Relaxed structures from a DFT study of S at the Σ7 (321)[-111] symmetric tilt grain boundary in fcc Rh

They can include metastable forms and reference structures, such as a clean host or a free molecule. Learned potentials proposed many of the starting structures, and made any amorphous part.

A periodic cell (144 Rh and 1 S atoms), relaxed in r2SCAN with the first 24 atoms held:
145
Lattice="8.7772 -4.1051 0 2.1943 8.2103 0 0 0 24.8754" pbc="T T T"
Rh 4.859 -0.434 0.525
Rh 2.664 3.671 0.525
Rh 9.247 3.671 0.525
Rh 2.851 1.184 0.847
Rh 9.433 1.184 0.847
Rh 7.239 5.289 0.847
Rh 9.316 -1.677 1.377
Rh 7.122 2.428 1.377
Rh 4.928 6.534 1.377
Rh 0.515 -0.152 1.903
Rh 7.097 -0.152 1.903
Rh 4.903 3.953 1.903
Rh 3.806 -0.152 22.973
Rh 1.611 3.953 22.973
Rh 8.194 3.953 22.973
Rh 6.025 -1.676 23.498
Rh 3.831 2.429 23.498
Rh 10.413 2.429 23.498
Rh 8.336 -2.921 24.029
Rh 6.142 1.184 24.029
Rh 3.947 5.289 24.029
Rh 1.568 -0.434 24.351
Rh 8.15 -0.434 24.351
Rh 5.956 3.671 24.351
Rh 7.135 -2.772 2.412
Rh 4.94 1.333 2.412
Rh 2.746 5.438 2.411
Rh 4.925 -1.332 2.937
Rh 2.73 2.771 2.935
Rh 9.314 2.773 2.937
Rh 2.729 0.138 3.397
Rh 9.311 0.139 3.389
Rh 7.117 4.245 3.396
Rh 0.544 1.61 3.921
Rh 7.126 1.613 3.919
Rh 4.933 5.718 3.923
Rh 7.128 -1.028 4.423
Rh 4.933 3.075 4.426
Rh 2.74 7.181 4.426
Rh 4.935 0.433 4.949
Rh 2.738 4.534 4.941
Rh 9.322 4.538 4.943
Rh 4.933 -2.212 5.447
Rh 2.741 1.891 5.447
Rh 9.323 1.886 5.443
Rh 2.732 -0.743 5.932
Rh 9.314 -0.747 5.92
Rh 7.117 3.361 5.928
Rh 0.548 0.737 6.461
Rh 7.129 0.739 6.46
Rh 4.933 4.841 6.462
Rh 7.121 -1.896 6.94
Rh 4.925 2.207 6.95
Rh 2.731 6.306 6.938
Rh 4.923 -0.436 7.449
Rh 2.729 3.664 7.442
Rh 9.31 3.657 7.432
Rh 2.732 1.024 7.971
Rh 9.315 1.01 7.956
Rh 7.112 5.127 7.963
Rh 9.307 -1.618 8.467
Rh 7.116 2.485 8.472
Rh 4.92 6.591 8.468
Rh 0.535 -0.166 8.974
Rh 7.131 -0.142 8.988
Rh 4.929 3.958 8.997
Rh 7.1 -2.804 9.419
Rh 4.937 1.327 9.471
Rh 2.745 5.423 9.459
Rh 4.917 -1.34 9.976
Rh 2.739 2.785 9.982
Rh 9.311 2.751 9.954
Rh 2.766 0.138 10.498
Rh 9.352 0.165 10.509
Rh 7.122 4.253 10.488
Rh 0.621 1.606 10.951
Rh 7.133 1.675 11.049
Rh 4.962 5.781 11.052
Rh 7.009 -1.102 11.484
Rh 4.826 2.935 11.567
Rh 2.656 7.035 11.551
Rh 4.976 0.436 11.892
Rh 9.313 4.442 11.855
Rh 2.831 4.557 11.89
S 8.392 -2.161 12.927
Rh 1.83 0.384 12.97
Rh 8.315 0.502 12.967
Rh 6.127 4.528 12.964
Rh 3.777 -1.204 13.314
Rh 8.109 2.922 13.338
Rh 1.634 2.984 13.382
Rh 3.902 1.694 13.838
Rh 1.688 5.77 13.839
Rh 6.02 -2.443 13.87
Rh 6.062 0.184 14.335
Rh 10.482 4.226 14.34
Rh 3.89 4.266 14.348
Rh 6.048 2.789 14.898
Rh 3.875 6.863 14.892
Rh 8.229 -1.28 14.98
Rh 1.709 1.308 15.424
Rh 8.26 1.339 15.425
Rh 6.068 5.433 15.419
Rh 3.879 -0.139 15.866
Rh 1.687 3.977 15.911
Rh 8.264 3.966 15.889
Rh 6.05 -1.596 16.423
Rh 3.866 2.498 16.4
Rh 10.457 2.497 16.405
Rh 8.255 -3.081 16.929
Rh 6.053 1.031 16.902
Rh 3.86 5.128 16.907
Rh 1.663 -0.44 17.429
Rh 6.051 3.674 17.428
Rh 8.243 -0.415 17.473
Rh 1.658 2.21 17.93
Rh 8.243 2.217 17.931
Rh 6.048 6.32 17.928
Rh 3.863 0.744 18.406
Rh 1.667 4.843 18.426
Rh 8.249 4.851 18.415
Rh 3.851 3.364 18.946
Rh 10.434 3.365 18.945
Rh 6.044 -0.731 18.954
Rh 8.245 -2.209 19.436
Rh 6.051 1.899 19.428
Rh 3.855 5.999 19.431
Rh 1.663 0.435 19.927
Rh 6.049 4.544 19.927
Rh 8.242 0.447 19.958
Rh 3.851 -1.023 20.448
Rh 8.242 3.086 20.448
Rh 1.658 3.08 20.45
Rh 6.04 -2.489 20.955
Rh 3.847 1.613 20.952
Rh 1.654 5.722 20.96
Rh 6.027 0.144 21.484
Rh 3.835 4.247 21.48
Rh 10.418 4.247 21.48
Rh 8.224 -1.333 21.941
Rh 6.03 2.778 21.936
Rh 3.835 6.881 21.938
Rh 1.655 1.334 22.461
Rh 8.236 1.336 22.466
Rh 6.041 5.441 22.462

A periodic cell (143 Rh and 1 S atoms), relaxed in r2SCAN with the first 24 atoms held:
144
Lattice="8.7772 -4.1051 0 2.1943 8.2103 0 0 0 24.8754" pbc="T T T"
Rh 4.859 -0.434 0.525
Rh 2.664 3.671 0.525
Rh 9.247 3.671 0.525
Rh 2.851 1.184 0.847
Rh 9.433 1.184 0.847
Rh 7.239 5.289 0.847
Rh 9.316 -1.677 1.377
Rh 7.122 2.428 1.377
Rh 4.928 6.534 1.377
Rh 0.515 -0.152 1.903
Rh 7.097 -0.152 1.903
Rh 4.903 3.953 1.903
Rh 3.806 -0.152 22.973
Rh 1.611 3.953 22.973
Rh 8.194 3.953 22.973
Rh 6.025 -1.676 23.498
Rh 3.831 2.429 23.498
Rh 10.413 2.429 23.498
Rh 8.336 -2.921 24.029
Rh 6.142 1.184 24.029
Rh 3.947 5.289 24.029
Rh 1.568 -0.434 24.351
Rh 8.15 -0.434 24.351
Rh 5.956 3.671 24.351
Rh 7.142 -2.767 2.424
Rh 4.948 1.339 2.421
Rh 2.754 5.443 2.419
Rh 4.938 -1.322 2.947
Rh 2.743 2.78 2.945
Rh 9.325 2.781 2.945
Rh 2.744 0.15 3.404
Rh 9.325 0.149 3.401
Rh 7.13 4.255 3.405
Rh 0.563 1.621 3.939
Rh 7.146 1.624 3.935
Rh 4.951 5.729 3.935
Rh 7.149 -1.013 4.441
Rh 4.958 3.091 4.44
Rh 2.761 7.196 4.433
Rh 4.96 0.451 4.963
Rh 2.766 4.556 4.956
Rh 9.345 4.554 4.958
Rh 4.961 -2.196 5.466
Rh 2.774 1.921 5.47
Rh 9.35 1.909 5.465
Rh 2.759 -0.721 5.942
Rh 9.342 -0.72 5.94
Rh 7.152 3.381 5.949
Rh 0.579 0.762 6.473
Rh 7.164 0.76 6.488
Rh 4.969 4.863 6.488
Rh 7.151 -1.878 6.968
Rh 4.973 2.233 6.972
Rh 2.764 6.34 6.957
Rh 4.96 -0.417 7.467
Rh 2.77 3.69 7.462
Rh 9.353 3.688 7.471
Rh 2.777 1.053 7.987
Rh 9.359 1.056 7.993
Rh 7.165 5.141 7.998
Rh 9.357 -1.584 8.479
Rh 7.18 2.514 8.519
Rh 4.967 6.621 8.493
Rh 0.609 -0.109 9.002
Rh 7.176 -0.118 9.025
Rh 4.993 3.99 9.047
Rh 7.184 -2.763 9.486
Rh 4.987 1.363 9.485
Rh 2.799 5.452 9.454
Rh 4.967 -1.308 9.993
Rh 2.773 2.815 10.007
Rh 9.431 2.776 10.05
Rh 2.811 0.184 10.498
Rh 9.384 0.182 10.534
Rh 7.206 4.284 10.564
Rh 0.59 1.74 10.996
Rh 4.988 5.831 11.036
Rh 7.161 1.696 11.06
Rh 7.029 -1.175 11.578
Rh 4.816 2.914 11.608
Rh 5.028 0.432 11.906
Rh 2.834 4.617 11.903
Rh 9.477 4.554 11.935
S 2.194 6.865 11.994
Rh 1.544 0.216 12.796
Rh 8.266 0.428 12.97
Rh 6.064 4.549 12.959
Rh 1.513 2.87 13.235
Rh 3.717 -1.166 13.308
Rh 8.065 2.942 13.299
Rh 6.016 -2.455 13.81
Rh 3.765 1.601 13.78
Rh 1.592 5.742 13.886
Rh 6.025 0.127 14.339
Rh 3.822 4.22 14.329
Rh 10.39 4.245 14.42
Rh 5.97 2.748 14.839
Rh 8.209 -1.351 14.852
Rh 3.804 6.857 14.886
Rh 1.613 1.289 15.344
Rh 8.185 1.308 15.396
Rh 6.001 5.415 15.38
Rh 3.814 -0.159 15.85
Rh 1.618 3.926 15.85
Rh 8.18 3.94 15.864
Rh 6.008 -1.633 16.367
Rh 3.797 2.46 16.351
Rh 10.385 2.466 16.407
Rh 8.193 -3.099 16.894
Rh 5.996 1.008 16.88
Rh 3.803 5.096 16.881
Rh 1.613 -0.457 17.404
Rh 8.196 -0.453 17.403
Rh 5.993 3.65 17.4
Rh 1.613 2.177 17.899
Rh 8.193 2.193 17.912
Rh 6.004 6.297 17.902
Rh 3.818 0.721 18.387
Rh 1.625 4.822 18.393
Rh 8.204 4.831 18.394
Rh 6.005 -0.756 18.921
Rh 3.809 3.343 18.919
Rh 10.394 3.35 18.933
Rh 8.208 -2.225 19.411
Rh 6.013 1.88 19.409
Rh 3.823 5.981 19.41
Rh 1.631 0.42 19.912
Rh 8.211 0.42 19.912
Rh 6.018 4.525 19.909
Rh 3.825 -1.037 20.434
Rh 1.629 3.061 20.429
Rh 8.213 3.069 20.438
Rh 6.018 -2.5 20.941
Rh 3.824 1.604 20.941
Rh 1.63 5.706 20.939
Rh 6.011 0.133 21.466
Rh 3.816 4.236 21.463
Rh 10.4 4.238 21.471
Rh 8.209 -1.337 21.932
Rh 6.014 2.768 21.931
Rh 3.82 6.872 21.929
Rh 8.225 1.327 22.45
Rh 6.031 5.431 22.448
Rh 1.643 1.327 22.453

A periodic cell (143 Rh and 1 S atoms), relaxed in r2SCAN with the first 24 atoms held:
144
Lattice="8.7772 -4.1051 0 2.1943 8.2103 0 0 0 24.8754" pbc="T T T"
Rh 4.859 -0.434 0.525
Rh 2.664 3.671 0.525
Rh 9.247 3.671 0.525
Rh 2.851 1.184 0.847
Rh 9.433 1.184 0.847
Rh 7.239 5.289 0.847
Rh 9.316 -1.677 1.377
Rh 7.122 2.428 1.377
Rh 4.928 6.534 1.377
Rh 0.515 -0.152 1.903
Rh 7.097 -0.152 1.903
Rh 4.903 3.953 1.903
Rh 3.806 -0.152 22.973
Rh 1.611 3.953 22.973
Rh 8.194 3.953 22.973
Rh 6.025 -1.676 23.498
Rh 3.831 2.429 23.498
Rh 10.413 2.429 23.498
Rh 8.336 -2.921 24.029
Rh 6.142 1.184 24.029
Rh 3.947 5.289 24.029
Rh 1.568 -0.434 24.351
Rh 8.15 -0.434 24.351
Rh 5.956 3.671 24.351
Rh 7.138 -2.774 2.42
Rh 4.942 1.333 2.422
Rh 2.749 5.432 2.425
Rh 4.931 -1.332 2.945
Rh 2.739 2.771 2.948
Rh 9.319 2.77 2.943
Rh 2.735 0.137 3.406
Rh 9.318 0.131 3.41
Rh 7.122 4.242 3.403
Rh 0.553 1.607 3.931
Rh 7.134 1.609 3.929
Rh 4.941 5.713 3.933
Rh 7.135 -1.032 4.435
Rh 4.943 3.072 4.441
Rh 2.75 7.179 4.435
Rh 4.947 0.43 4.964
Rh 2.757 4.538 4.966
Rh 9.334 4.534 4.959
Rh 4.945 -2.219 5.458
Rh 2.754 1.886 5.466
Rh 9.335 1.886 5.455
Rh 2.745 -0.751 5.946
Rh 9.33 -0.747 5.939
Rh 7.134 3.354 5.942
Rh 0.562 0.727 6.481
Rh 7.148 0.734 6.48
Rh 4.962 4.829 6.494
Rh 7.136 -1.905 6.957
Rh 4.944 2.198 6.973
Rh 2.751 6.295 6.96
Rh 4.941 -0.45 7.468
Rh 2.751 3.655 7.473
Rh 9.338 3.659 7.455
Rh 2.741 1.004 7.998
Rh 9.343 1.017 7.985
Rh 7.136 5.113 7.986
Rh 9.314 -1.639 8.466
Rh 7.15 2.486 8.499
Rh 4.953 6.576 8.496
Rh 0.573 -0.158 9.025
Rh 7.152 -0.156 9.007
Rh 4.962 3.938 9.045
Rh 7.145 -2.793 9.452
Rh 4.96 1.312 9.492
Rh 2.775 5.417 9.473
Rh 4.96 -1.352 10.008
Rh 2.721 2.712 10.029
Rh 9.353 2.785 9.996
Rh 2.804 0.093 10.535
Rh 9.334 0.173 10.535
Rh 7.211 4.258 10.568
Rh 7.159 1.682 11.04
Rh 4.973 5.756 11.044
S 0.974 2.176 11.436
Rh 7.092 -1.182 11.539
Rh 4.854 2.886 11.601
Rh 2.655 6.961 11.577
Rh 5.081 0.4 11.921
Rh 2.874 4.521 11.91
Rh 9.566 4.552 11.876
Rh 1.626 0.489 12.892
Rh 8.26 0.471 12.987
Rh 6.103 4.55 12.965
Rh 3.7 -1.157 13.274
Rh 8.156 2.996 13.263
Rh 1.58 3.047 13.438
Rh 6.062 -2.419 13.757
Rh 3.844 1.654 13.803
Rh 1.659 5.785 13.814
Rh 6.046 0.158 14.357
Rh 3.869 4.271 14.356
Rh 10.418 4.271 14.377
Rh 8.203 -1.31 14.891
Rh 6.021 2.784 14.853
Rh 3.818 6.904 14.855
Rh 1.636 1.328 15.392
Rh 8.223 1.356 15.38
Rh 6.036 5.456 15.374
Rh 3.831 -0.132 15.85
Rh 1.642 3.99 15.905
Rh 8.219 3.981 15.851
Rh 6.019 -1.601 16.375
Rh 3.831 2.499 16.37
Rh 10.409 2.504 16.384
Rh 8.213 -3.066 16.89
Rh 6.023 1.04 16.88
Rh 3.831 5.147 16.885
Rh 1.631 -0.426 17.407
Rh 8.214 -0.416 17.416
Rh 6.02 3.683 17.399
Rh 1.634 2.219 17.909
Rh 8.214 2.225 17.911
Rh 6.021 6.326 17.906
Rh 3.837 0.75 18.39
Rh 1.645 4.864 18.417
Rh 8.223 4.856 18.391
Rh 6.02 -0.731 18.925
Rh 3.827 3.374 18.923
Rh 10.41 3.375 18.93
Rh 8.223 -2.202 19.414
Rh 6.03 1.905 19.41
Rh 3.839 6.008 19.416
Rh 1.643 0.442 19.914
Rh 8.224 0.445 19.916
Rh 6.031 4.546 19.911
Rh 3.835 -1.019 20.438
Rh 1.642 3.083 20.439
Rh 8.224 3.087 20.44
Rh 6.027 -2.485 20.941
Rh 3.834 1.619 20.94
Rh 1.639 5.726 20.95
Rh 6.019 0.145 21.466
Rh 3.825 4.249 21.47
Rh 10.408 4.253 21.469
Rh 8.216 -1.327 21.932
Rh 6.021 2.778 21.93
Rh 3.827 6.883 21.933
Rh 1.648 1.335 22.454
Rh 8.229 1.335 22.455
Rh 6.036 5.439 22.451

A periodic cell (144 Rh and 1 S atoms), relaxed in r2SCAN with the first 24 atoms held:
145
Lattice="8.7772 -4.1051 0 2.1943 8.2103 0 0 0 24.8754" pbc="T T T"
Rh 4.859 -0.434 0.525
Rh 2.664 3.671 0.525
Rh 9.247 3.671 0.525
Rh 2.851 1.184 0.847
Rh 9.433 1.184 0.847
Rh 7.239 5.289 0.847
Rh 9.316 -1.677 1.377
Rh 7.122 2.428 1.377
Rh 4.928 6.534 1.377
Rh 0.515 -0.152 1.903
Rh 7.097 -0.152 1.903
Rh 4.903 3.953 1.903
Rh 3.806 -0.152 22.973
Rh 1.611 3.953 22.973
Rh 8.194 3.953 22.973
Rh 6.025 -1.676 23.498
Rh 3.831 2.429 23.498
Rh 10.413 2.429 23.498
Rh 8.336 -2.921 24.029
Rh 6.142 1.184 24.029
Rh 3.947 5.289 24.029
Rh 1.568 -0.434 24.351
Rh 8.15 -0.434 24.351
Rh 5.956 3.671 24.351
Rh 7.141 -2.762 2.411
Rh 4.946 1.348 2.393
Rh 2.75 5.448 2.408
Rh 4.936 -1.319 2.933
Rh 2.738 2.788 2.935
Rh 9.323 2.789 2.937
Rh 2.738 0.159 3.384
Rh 9.319 0.157 3.396
Rh 7.128 4.263 3.394
Rh 0.555 1.633 3.919
Rh 7.137 1.633 3.905
Rh 4.943 5.739 3.912
Rh 7.144 -1.007 4.432
Rh 4.948 3.105 4.418
Rh 2.753 7.207 4.421
Rh 4.951 0.473 4.91
Rh 2.753 4.565 4.94
Rh 9.339 4.563 4.946
Rh 4.952 -2.182 5.435
Rh 2.759 1.922 5.439
Rh 9.334 1.921 5.44
Rh 2.75 -0.703 5.905
Rh 9.333 -0.713 5.928
Rh 7.139 3.393 5.926
Rh 4.953 4.877 6.449
Rh 0.568 0.774 6.464
Rh 7.159 0.772 6.455
Rh 4.955 2.249 6.931
Rh 2.754 6.35 6.932
Rh 7.148 -1.864 6.953
Rh 4.961 -0.372 7.374
Rh 2.76 3.701 7.438
Rh 9.34 3.705 7.441
Rh 7.15 5.172 7.943
Rh 2.757 1.071 7.963
Rh 9.36 1.069 7.95
Rh 4.925 6.647 8.423
Rh 9.353 -1.581 8.457
Rh 7.158 2.54 8.463
Rh 0.572 -0.108 8.977
Rh 7.164 -0.076 9.044
Rh 4.978 4.012 8.989
Rh 2.82 5.472 9.434
Rh 7.133 -2.755 9.512
Rh 4.95 1.407 9.451
Rh 4.838 -1.185 9.776
Rh 2.781 2.827 9.976
Rh 9.36 2.812 9.971
Rh 2.761 0.211 10.527
Rh 9.469 0.271 10.504
Rh 7.167 4.294 10.513
Rh 5.011 5.833 11.046
S 7.67 -0.978 11.12
Rh 0.608 1.679 11.052
Rh 7.143 1.803 11.065
Rh 4.86 3.043 11.533
Rh 2.729 7.062 11.499
Rh 5.792 -1.811 11.911
Rh 4.959 0.576 11.886
Rh 2.861 4.582 11.901
Rh 9.476 4.368 12.008
Rh 8.212 0.321 12.907
Rh 1.719 0.411 13.001
Rh 6.128 4.555 13.002
Rh 8.077 2.848 13.342
Rh 1.587 2.946 13.339
Rh 3.744 -1.123 13.381
Rh 1.63 5.713 13.824
Rh 3.845 1.642 13.858
Rh 6.109 -2.647 14.144
Rh 3.866 4.232 14.345
Rh 6.022 0.052 14.363
Rh 10.478 4.185 14.412
Rh 8.235 -1.374 14.902
Rh 6.017 2.728 14.886
Rh 3.819 6.823 14.882
Rh 8.22 1.248 15.393
Rh 1.65 1.295 15.416
Rh 6.029 5.371 15.453
Rh 3.829 -0.182 15.894
Rh 1.651 3.926 15.881
Rh 8.219 3.834 15.973
Rh 10.415 2.427 16.41
Rh 3.833 2.458 16.395
Rh 6.028 -1.645 16.47
Rh 8.223 -3.125 16.924
Rh 6.026 0.98 16.903
Rh 3.834 5.093 16.907
Rh 1.632 -0.471 17.429
Rh 8.224 -0.473 17.442
Rh 6.021 3.62 17.448
Rh 1.637 2.181 17.932
Rh 6.024 6.285 17.942
Rh 8.221 2.145 17.96
Rh 3.837 0.714 18.412
Rh 1.648 4.807 18.422
Rh 8.231 4.806 18.443
Rh 3.83 3.335 18.947
Rh 10.416 3.329 18.949
Rh 6.026 -0.765 18.965
Rh 8.23 -2.241 19.44
Rh 6.03 1.86 19.434
Rh 3.84 5.973 19.43
Rh 1.646 0.411 19.929
Rh 8.229 0.399 19.949
Rh 6.031 4.515 19.937
Rh 3.839 -1.042 20.454
Rh 1.645 3.055 20.456
Rh 8.226 3.051 20.457
Rh 6.029 -2.509 20.961
Rh 3.835 1.598 20.957
Rh 1.642 5.7 20.958
Rh 6.02 0.129 21.493
Rh 3.825 4.233 21.481
Rh 10.411 4.229 21.482
Rh 8.214 -1.348 21.947
Rh 6.02 2.763 21.942
Rh 3.828 6.869 21.939
Rh 1.649 1.324 22.464
Rh 8.232 1.325 22.469
Rh 6.036 5.432 22.463

A periodic cell (144 Rh and 1 S atoms), relaxed in r2SCAN with the first 24 atoms held:
145
Lattice="8.7772 -4.1051 0 2.1943 8.2103 0 0 0 24.8754" pbc="T T T"
Rh 4.859 -0.434 0.525
Rh 2.664 3.671 0.525
Rh 9.247 3.671 0.525
Rh 2.851 1.184 0.847
Rh 9.433 1.184 0.847
Rh 7.239 5.289 0.847
Rh 9.316 -1.677 1.377
Rh 7.122 2.428 1.377
Rh 4.928 6.534 1.377
Rh 0.515 -0.152 1.903
Rh 7.097 -0.152 1.903
Rh 4.903 3.953 1.903
Rh 3.806 -0.152 22.973
Rh 1.611 3.953 22.973
Rh 8.194 3.953 22.973
Rh 6.025 -1.676 23.498
Rh 3.831 2.429 23.498
Rh 10.413 2.429 23.498
Rh 8.336 -2.921 24.029
Rh 6.142 1.184 24.029
Rh 3.947 5.289 24.029
Rh 1.568 -0.434 24.351
Rh 8.15 -0.434 24.351
Rh 5.956 3.671 24.351
Rh 7.139 -2.766 2.404
Rh 4.948 1.342 2.401
Rh 2.752 5.445 2.403
Rh 4.932 -1.328 2.929
Rh 2.739 2.782 2.93
Rh 9.322 2.781 2.934
Rh 2.739 0.152 3.376
Rh 9.321 0.152 3.391
Rh 7.128 4.253 3.389
Rh 0.554 1.629 3.903
Rh 7.139 1.624 3.916
Rh 4.944 5.727 3.908
Rh 7.143 -1.016 4.417
Rh 4.948 3.087 4.416
Rh 2.755 7.197 4.421
Rh 4.953 0.445 4.923
Rh 2.755 4.556 4.928
Rh 9.339 4.558 4.934
Rh 4.954 -2.197 5.436
Rh 2.758 1.908 5.425
Rh 9.341 1.912 5.438
Rh 2.759 -0.727 5.889
Rh 9.333 -0.719 5.917
Rh 7.139 3.38 5.92
Rh 0.566 0.768 6.433
Rh 4.958 4.86 6.438
Rh 7.155 0.761 6.455
Rh 7.142 -1.869 6.938
Rh 4.945 2.221 6.927
Rh 2.756 6.337 6.923
Rh 4.952 -0.408 7.415
Rh 2.751 3.69 7.412
Rh 9.33 3.694 7.425
Rh 2.76 1.039 7.93
Rh 9.352 1.052 7.964
Rh 7.153 5.154 7.952
Rh 9.332 -1.581 8.442
Rh 4.956 6.641 8.409
Rh 7.148 2.506 8.454
Rh 0.574 -0.099 8.912
Rh 4.962 3.962 8.941
Rh 7.166 -0.11 8.987
Rh 7.169 -2.736 9.459
Rh 4.966 1.352 9.46
Rh 2.795 5.481 9.466
Rh 5.005 -1.248 9.947
Rh 2.759 2.771 9.908
Rh 9.313 2.806 9.949
Rh 2.768 0.162 10.521
Rh 9.336 0.208 10.529
Rh 7.208 4.252 10.483
Rh 5.197 5.745 10.781
Rh 0.577 1.7 11.057
Rh 7.152 1.707 11.061
Rh 2.6 7.332 11.32
Rh 7.022 -1.134 11.568
Rh 4.831 2.997 11.56
S 2.513 4.082 11.687
Rh 5.003 0.478 11.905
Rh 9.355 4.576 11.905
Rh 3.761 5.685 12.654
Rh 1.743 0.426 12.989
Rh 8.28 0.442 13.001
Rh 6.167 4.532 12.966
Rh 3.797 -1.146 13.355
Rh 8.162 2.93 13.35
Rh 1.602 2.987 13.362
Rh 6.057 -2.427 13.849
Rh 3.869 1.652 13.868
Rh 1.599 5.699 13.977
Rh 10.453 4.248 14.328
Rh 6.061 0.142 14.364
Rh 3.853 4.154 14.566
Rh 8.222 -1.343 14.904
Rh 6.041 2.747 14.91
Rh 3.822 6.869 14.959
Rh 1.638 1.297 15.425
Rh 8.208 1.305 15.449
Rh 6.056 5.411 15.419
Rh 3.846 -0.168 15.901
Rh 8.241 3.951 15.878
Rh 1.64 3.916 15.951
Rh 6.036 -1.627 16.414
Rh 10.413 2.483 16.435
Rh 3.84 2.427 16.47
Rh 8.226 -3.097 16.902
Rh 6.018 0.997 16.926
Rh 3.845 5.11 16.965
Rh 8.221 -0.455 17.444
Rh 6.034 3.647 17.44
Rh 1.64 -0.452 17.47
Rh 8.221 2.198 17.941
Rh 6.036 6.294 17.939
Rh 1.639 2.181 17.952
Rh 1.645 4.831 18.441
Rh 8.236 4.83 18.413
Rh 3.841 0.697 18.452
Rh 6.027 -0.761 18.959
Rh 3.836 3.342 18.967
Rh 10.415 3.352 18.951
Rh 8.23 -2.229 19.433
Rh 6.035 1.877 19.44
Rh 3.845 5.987 19.447
Rh 8.227 0.423 19.937
Rh 6.04 4.524 19.937
Rh 1.643 0.422 19.963
Rh 3.839 -1.045 20.465
Rh 1.645 3.068 20.458
Rh 8.23 3.069 20.453
Rh 6.032 -2.504 20.96
Rh 3.836 1.603 20.968
Rh 1.641 5.714 20.963
Rh 6.022 0.133 21.485
Rh 3.828 4.239 21.486
Rh 10.408 4.24 21.489
Rh 8.217 -1.336 21.94
Rh 6.023 2.768 21.942
Rh 3.828 6.869 21.953
Rh 1.648 1.331 22.473
Rh 8.232 1.331 22.466
Rh 6.038 5.433 22.469

A periodic cell (143 Rh and 1 S atoms), relaxed in r2SCAN with the first 24 atoms held:
144
Lattice="8.7772 -4.1051 0 2.1943 8.2103 0 0 0 24.8754" pbc="T T T"
Rh 4.859 -0.434 0.525
Rh 2.664 3.671 0.525
Rh 9.247 3.671 0.525
Rh 2.851 1.184 0.847
Rh 9.433 1.184 0.847
Rh 7.239 5.289 0.847
Rh 9.316 -1.677 1.377
Rh 7.122 2.428 1.377
Rh 4.928 6.534 1.377
Rh 0.515 -0.152 1.903
Rh 7.097 -0.152 1.903
Rh 4.903 3.953 1.903
Rh 3.806 -0.152 22.973
Rh 1.611 3.953 22.973
Rh 8.194 3.953 22.973
Rh 6.025 -1.676 23.498
Rh 3.831 2.429 23.498
Rh 10.413 2.429 23.498
Rh 8.336 -2.921 24.029
Rh 6.142 1.184 24.029
Rh 3.947 5.289 24.029
Rh 1.568 -0.434 24.351
Rh 8.15 -0.434 24.351
Rh 5.956 3.671 24.351
Rh 7.132 -2.773 2.422
Rh 4.94 1.334 2.421
Rh 2.745 5.439 2.422
Rh 4.923 -1.33 2.945
Rh 2.729 2.777 2.942
Rh 9.312 2.774 2.945
Rh 2.73 0.149 3.415
Rh 9.31 0.141 3.41
Rh 7.116 4.248 3.408
Rh 0.541 1.614 3.933
Rh 7.126 1.616 3.93
Rh 4.931 5.722 3.934
Rh 7.127 -1.029 4.435
Rh 4.931 3.082 4.44
Rh 2.739 7.186 4.438
Rh 4.946 0.438 4.967
Rh 2.735 4.538 4.964
Rh 9.324 4.538 4.967
Rh 4.932 -2.211 5.467
Rh 2.736 1.891 5.457
Rh 9.323 1.893 5.465
Rh 2.733 -0.738 5.947
Rh 9.311 -0.738 5.949
Rh 7.116 3.363 5.951
Rh 0.547 0.74 6.49
Rh 7.129 0.742 6.475
Rh 4.921 4.839 6.484
Rh 7.122 -1.898 6.968
Rh 4.92 2.216 6.969
Rh 2.719 6.299 6.958
Rh 4.933 -0.423 7.465
Rh 2.714 3.672 7.478
Rh 9.309 3.653 7.475
Rh 2.734 1.036 7.98
Rh 9.312 1.031 8.012
Rh 7.12 5.132 7.992
Rh 9.312 -1.59 8.498
Rh 7.112 2.493 8.502
Rh 4.946 6.602 8.478
Rh 0.535 -0.152 9.038
Rh 7.125 -0.134 9.016
Rh 4.897 3.957 9.019
Rh 7.136 -2.769 9.49
Rh 4.931 1.341 9.488
S 3.171 5.89 9.816
Rh 4.954 -1.312 9.995
Rh 2.696 2.766 9.992
Rh 9.271 2.767 10.009
Rh 9.302 0.136 10.517
Rh 2.777 0.201 10.548
Rh 7.14 4.268 10.536
Rh 0.543 1.689 11.097
Rh 7.125 1.684 11.071
Rh 5.061 5.831 11.101
Rh 7 -1.172 11.602
Rh 4.8 2.944 11.587
Rh 2.558 7.084 11.676
Rh 2.78 4.564 11.81
Rh 5.003 0.449 11.911
Rh 9.357 4.557 11.909
Rh 8.324 0.427 12.957
Rh 1.768 0.455 12.971
Rh 6.144 4.52 12.986
Rh 3.766 -1.18 13.318
Rh 1.577 2.945 13.289
Rh 8.135 2.905 13.294
Rh 6.058 -2.427 13.836
Rh 3.872 1.678 13.833
Rh 1.674 5.757 13.815
Rh 6.08 0.15 14.335
Rh 3.875 4.26 14.304
Rh 10.471 4.255 14.323
Rh 8.247 -1.336 14.86
Rh 6.046 2.763 14.879
Rh 3.853 6.88 14.859
Rh 1.668 1.333 15.391
Rh 8.253 1.321 15.389
Rh 6.054 5.429 15.395
Rh 8.257 3.96 15.848
Rh 3.864 -0.141 15.86
Rh 1.673 3.96 15.852
Rh 6.051 -1.615 16.378
Rh 3.855 2.495 16.378
Rh 10.438 2.491 16.369
Rh 8.241 -3.084 16.878
Rh 6.045 1.021 16.884
Rh 3.85 5.128 16.872
Rh 1.653 -0.439 17.405
Rh 8.237 -0.44 17.406
Rh 6.043 3.667 17.408
Rh 1.652 2.208 17.91
Rh 8.235 2.207 17.906
Rh 6.041 6.312 17.908
Rh 3.854 0.74 18.392
Rh 1.66 4.844 18.387
Rh 8.244 4.843 18.389
Rh 6.038 -0.743 18.928
Rh 3.843 3.365 18.928
Rh 10.426 3.362 18.925
Rh 8.239 -2.213 19.411
Rh 6.045 1.892 19.412
Rh 3.85 5.998 19.408
Rh 1.655 0.433 19.911
Rh 8.238 0.433 19.912
Rh 6.044 4.538 19.912
Rh 3.848 -1.026 20.436
Rh 1.654 3.079 20.436
Rh 8.236 3.078 20.434
Rh 6.037 -2.494 20.941
Rh 3.844 1.613 20.942
Rh 1.649 5.717 20.94
Rh 6.027 0.14 21.469
Rh 3.832 4.246 21.468
Rh 10.415 4.245 21.468
Rh 8.222 -1.331 21.929
Rh 6.028 2.775 21.929
Rh 3.833 6.879 21.929
Rh 1.651 1.332 22.451
Rh 8.234 1.332 22.451
Rh 6.04 5.437 22.452
